Relaxed structures: TiAl(101) on HfO2(101) (tetragonal zirconia structure)

The metal film is strained to fit the substrate, and the learned potential PET-MAD placed it. DFT then relaxed the substrate's upper half and the film's two nearest planes, with the rest of the film rigid.

The substrate's slab alone (24 Hf and 48 O atoms), relaxed in r2SCAN+rVV10:
72
Lattice="-6.2853 3.5686 0 -6.2853 -10.7058 0 0 0 27.6862" pbc="T T F"
O -7.322 -9.108 5.5
O -7.322 -5.54 5.5
O -7.322 -1.971 5.5
O -7.322 1.598 5.5
O -10.786 -7.182 5.749
O -4.501 -7.182 5.749
O -4.501 -3.613 5.749
O -4.501 -0.045 5.749
Hf -5.469 -8.986 6.359
Hf -8.534 -7.074 6.448
Hf -5.469 -5.418 6.359
Hf -8.534 -3.506 6.448
Hf -2.248 -3.506 6.448
Hf -5.469 -1.849 6.359
Hf -2.248 0.063 6.448
Hf -5.469 1.719 6.359
O -9.366 -8.916 7.045
O -9.366 -5.347 7.045
O -9.366 -1.778 7.045
O -3.081 -1.778 7.045
O -6.664 -7.262 7.266
O -6.664 -3.693 7.266
O -6.664 -0.125 7.266
O -0.379 -0.125 7.266
O -11.522 -5.47 8.417
O -5.237 -5.47 8.417
O -5.237 -1.901 8.417
O -5.237 1.667 8.417
O -8.788 -7.137 8.719
O -8.788 -3.569 8.719
O -2.503 -3.569 8.719
O -2.503 0 8.719
Hf -6.492 -7.137 9.303
Hf -9.635 -5.353 9.303
Hf -3.349 -5.353 9.303
Hf -6.492 -3.569 9.303
Hf -3.349 -1.784 9.303
Hf -6.492 0 9.303
Hf -0.207 0 9.303
Hf -3.349 1.784 9.303
O -7.376 -8.928 9.908
O -7.38 -5.362 9.903
O -7.376 -1.793 9.907
O -1.093 -1.794 9.903
O -10.897 -7.247 10.184
O -4.609 -7.243 10.181
O -4.609 -3.675 10.184
O -4.608 -0.102 10.181
O -9.492 -5.459 11.339
O -9.483 -1.892 11.345
O -3.202 -1.883 11.343
O -3.2 1.686 11.346
O -6.745 -7.143 11.562
O -6.756 -3.583 11.562
O -6.749 -0.009 11.558
O -0.477 -0.013 11.557
Hf -7.602 -8.89 12.146
Hf -7.602 -1.756 12.146
Hf -10.67 -7.198 12.244
Hf -4.394 -7.194 12.245
Hf -7.625 -5.33 12.16
Hf -4.391 -3.63 12.246
Hf -1.33 -1.76 12.153
Hf -4.389 -0.057 12.245
O -5.355 -8.969 12.862
O -5.344 -5.396 12.87
O -5.352 -1.829 12.861
O -5.346 1.741 12.867
O -8.792 -7.258 13.077
O -8.81 -3.724 13.088
O -2.513 -3.699 13.08
O -2.525 -0.136 13.094

The substrate's slab alone (24 Hf and 48 O atoms), relaxed in r2SCAN+rVV10:
72
Lattice="-6.2853 3.5686 0 -6.2853 -10.7058 0 0 0 27.6862" pbc="T T F"
O -7.322 -9.108 5.5
O -7.322 -5.54 5.5
O -7.322 -1.971 5.5
O -7.322 1.598 5.5
O -10.786 -7.182 5.749
O -4.501 -7.182 5.749
O -4.501 -3.613 5.749
O -4.501 -0.045 5.749
Hf -5.469 -8.986 6.359
Hf -8.534 -7.074 6.448
Hf -5.469 -5.418 6.359
Hf -8.534 -3.506 6.448
Hf -2.248 -3.506 6.448
Hf -5.469 -1.849 6.359
Hf -2.248 0.063 6.448
Hf -5.469 1.719 6.359
O -9.366 -8.916 7.045
O -9.366 -5.347 7.045
O -9.366 -1.778 7.045
O -3.081 -1.778 7.045
O -6.664 -7.262 7.266
O -6.664 -3.693 7.266
O -6.664 -0.125 7.266
O -0.379 -0.125 7.266
O -11.522 -5.47 8.417
O -5.237 -5.47 8.417
O -5.237 -1.901 8.417
O -5.237 1.667 8.417
O -8.788 -7.137 8.719
O -8.788 -3.569 8.719
O -2.503 -3.569 8.719
O -2.503 0 8.719
Hf -6.492 -7.137 9.303
Hf -9.635 -5.353 9.303
Hf -3.349 -5.353 9.303
Hf -6.492 -3.569 9.303
Hf -3.349 -1.784 9.303
Hf -6.492 0 9.303
Hf -0.207 0 9.303
Hf -3.349 1.784 9.303
O -7.376 -8.926 9.901
O -7.376 -5.357 9.901
O -7.376 -1.789 9.901
O -1.091 -1.789 9.901
O -10.897 -7.254 10.186
O -4.611 -7.254 10.186
O -4.611 -3.685 10.186
O -4.611 -0.117 10.186
O -9.482 -5.475 11.343
O -9.482 -1.906 11.343
O -3.196 -1.906 11.343
O -3.196 1.662 11.343
O -6.76 -7.138 11.559
O -6.76 -3.57 11.559
O -6.76 -0.001 11.559
O -0.474 -0.001 11.559
Hf -7.607 -8.871 12.152
Hf -10.673 -7.2 12.246
Hf -4.387 -7.2 12.246
Hf -7.607 -5.303 12.152
Hf -4.387 -3.631 12.246
Hf -7.607 -1.734 12.152
Hf -1.322 -1.734 12.152
Hf -4.387 -0.062 12.246
O -5.352 -8.967 12.861
O -5.352 -5.398 12.861
O -5.352 -1.83 12.861
O -5.352 1.739 12.861
O -8.81 -7.31 13.096
O -8.81 -3.742 13.096
O -2.524 -3.742 13.096
O -2.524 -0.173 13.096

The strained film alone (28 Al and 28 Ti atoms), relaxed in r2SCAN+rVV10:
56
Lattice="-6.2853 3.5686 0 -6.2853 -10.7058 0 0 0 27.6862" pbc="T T F"
Al -7.61 -8.05 15.014
Al -8.508 -5.501 15.014
Al -4.019 -3.972 15.014
Al -9.406 -2.952 15.014
Al -4.917 -1.423 15.014
Al -0.427 0.107 15.014
Al -5.814 1.126 15.014
Ti -10.315 -7.541 15.199
Ti -5.825 -6.011 15.199
Ti -11.213 -4.992 15.199
Ti -6.723 -3.462 15.199
Ti -2.234 -1.933 15.199
Ti -7.621 -0.913 15.199
Ti -3.132 0.616 15.199
Ti -7.913 -9.591 17.476
Al -6.124 -7.553 17.471
Ti -8.811 -7.042 17.476
Al -11.512 -6.534 17.471
Ti -4.321 -5.513 17.476
Al -7.022 -5.004 17.471
Ti -9.709 -4.493 17.476
Al -2.533 -3.475 17.471
Ti -5.219 -2.964 17.476
Al -7.92 -2.455 17.471
Al -3.431 -0.926 17.471
Ti -6.117 -0.415 17.476
Al -4.329 1.623 17.471
Ti -7.015 2.134 17.476
Ti -6.41 -9.093 19.814
Al -9.104 -8.584 19.814
Al -4.615 -7.054 19.814
Ti -7.308 -6.544 19.814
Al -10.002 -6.035 19.814
Al -5.512 -4.505 19.814
Ti -8.206 -3.995 19.814
Ti -3.716 -2.466 19.814
Al -6.41 -1.956 19.814
Ti -9.104 -1.446 19.814
Al -1.921 -0.427 19.814
Ti -4.614 0.083 19.814
Al -7.308 0.593 19.814
Ti -5.512 2.632 19.814
Al -7.651 -8.089 22.121
Ti -10.345 -7.579 22.121
Ti -5.855 -6.049 22.121
Al -8.549 -5.54 22.121
Ti -11.243 -5.03 22.121
Al -4.059 -4.01 22.121
Ti -6.753 -3.5 22.121
Al -9.447 -2.99 22.121
Ti -2.264 -1.971 22.121
Al -4.957 -1.461 22.121
Ti -7.651 -0.951 22.121
Al -0.468 0.068 22.121
Ti -3.162 0.578 22.121
Al -5.855 1.088 22.121
